Relaxed structures from a DFT study of B on N's site in TaN (P-6m2)

They can include metastable forms and reference structures, such as a clean host or a free molecule. Learned potentials proposed many of the starting structures, and made any amorphous part.

A periodic cell (BN47Ta48), relaxed in PBEsol:
96
Lattice="0 -10.1294 0 -8.7723 5.0647 0 0 0 -11.4834" pbc="T T T"
Ta -0.009 -5.058 -11.482
Ta -7.31 -2.543 -11.481
Ta -5.839 0.007 -11.481
N -0.012 -8.444 -10.037
N -7.31 -5.906 -10.048
N -4.386 -5.908 -10.047
N -1.471 -5.917 -10.037
N -5.836 -3.379 -10.037
N -2.922 -3.377 -10.047
N -4.377 -0.852 -10.037
N -7.31 -0.843 -10.03
N -1.462 -0.843 -10.047
N -8.769 1.701 -10.037
N -5.851 1.701 -10.037
N -2.926 1.688 -10.047
Ta -0.001 -10.128 -8.614
Ta -1.464 -7.597 -8.614
Ta -5.847 -5.063 -8.614
Ta -2.924 -5.065 -8.614
Ta 0.001 -5.064 -8.613
Ta -7.31 -2.531 -8.613
Ta -4.384 -2.533 -8.614
Ta -1.461 -2.531 -8.614
Ta -5.849 0 -8.613
Ta -2.924 0 -8.614
Ta -7.31 2.536 -8.614
Ta -4.387 2.533 -8.614
N -0.001 -8.441 -7.18
N -7.31 -5.907 -7.179
N -4.386 -5.908 -7.18
N -1.463 -5.909 -7.18
N -5.847 -3.376 -7.18
N -2.923 -3.376 -7.18
N 0 -3.374 -7.18
N -7.31 -0.844 -7.179
N -4.385 -0.844 -7.18
N -1.462 -0.843 -7.18
N -5.848 1.691 -7.18
N -2.925 1.689 -7.18
Ta -0.001 -10.128 -5.745
Ta -1.464 -7.598 -5.745
Ta -5.847 -5.063 -5.745
Ta -2.924 -5.065 -5.745
Ta 0.001 -5.064 -5.746
Ta -7.31 -2.531 -5.746
Ta -4.384 -2.533 -5.745
Ta -1.461 -2.531 -5.745
Ta -5.849 0 -5.746
Ta -2.924 0 -5.745
Ta -7.31 2.536 -5.745
Ta -4.387 2.534 -5.745
N -0.012 -8.444 -4.322
N -7.31 -5.906 -4.312
N -4.386 -5.908 -4.313
N -1.471 -5.917 -4.322
N -5.836 -3.379 -4.322
N -2.922 -3.377 -4.312
N -4.377 -0.852 -4.322
N -7.31 -0.843 -4.329
N -1.462 -0.843 -4.313
N -8.769 1.701 -4.322
N -5.851 1.701 -4.322
N -2.926 1.688 -4.312
Ta -4.384 -7.593 -2.874
Ta -1.46 -7.596 -2.873
Ta -5.847 -5.067 -2.874
Ta -2.928 -5.064 -2.874
Ta -0.01 -5.058 -2.878
Ta -7.31 -2.543 -2.878
Ta -4.388 -2.53 -2.874
Ta -1.464 -2.529 -2.874
Ta -5.838 0.007 -2.878
Ta -2.92 0.001 -2.874
Ta -0.001 -0.003 -2.874
Ta -7.31 2.531 -2.874
N -0.007 -8.46 -1.438
N -2.923 -8.44 -1.438
N -4.386 -5.908 -1.438
N -1.482 -5.903 -1.438
N -5.841 -3.396 -1.438
N -2.925 -3.375 -1.438
N -0.014 -3.36 -1.438
B -7.311 -0.843 -1.438
N -4.365 -0.839 -1.438
N -1.462 -0.843 -1.438
N -5.834 1.705 -1.438
N -7.31 4.22 -1.438
Ta -4.384 -7.593 -0.002
Ta -1.46 -7.595 -0.002
Ta -5.847 -5.068 -0.002
Ta -2.927 -5.063 -0.002
Ta -4.388 -2.531 -0.002
Ta -1.464 -2.529 -0.002
Ta -2.92 0.001 -0.002
Ta -0.001 -0.003 -0.002
Ta -7.31 2.531 -0.002
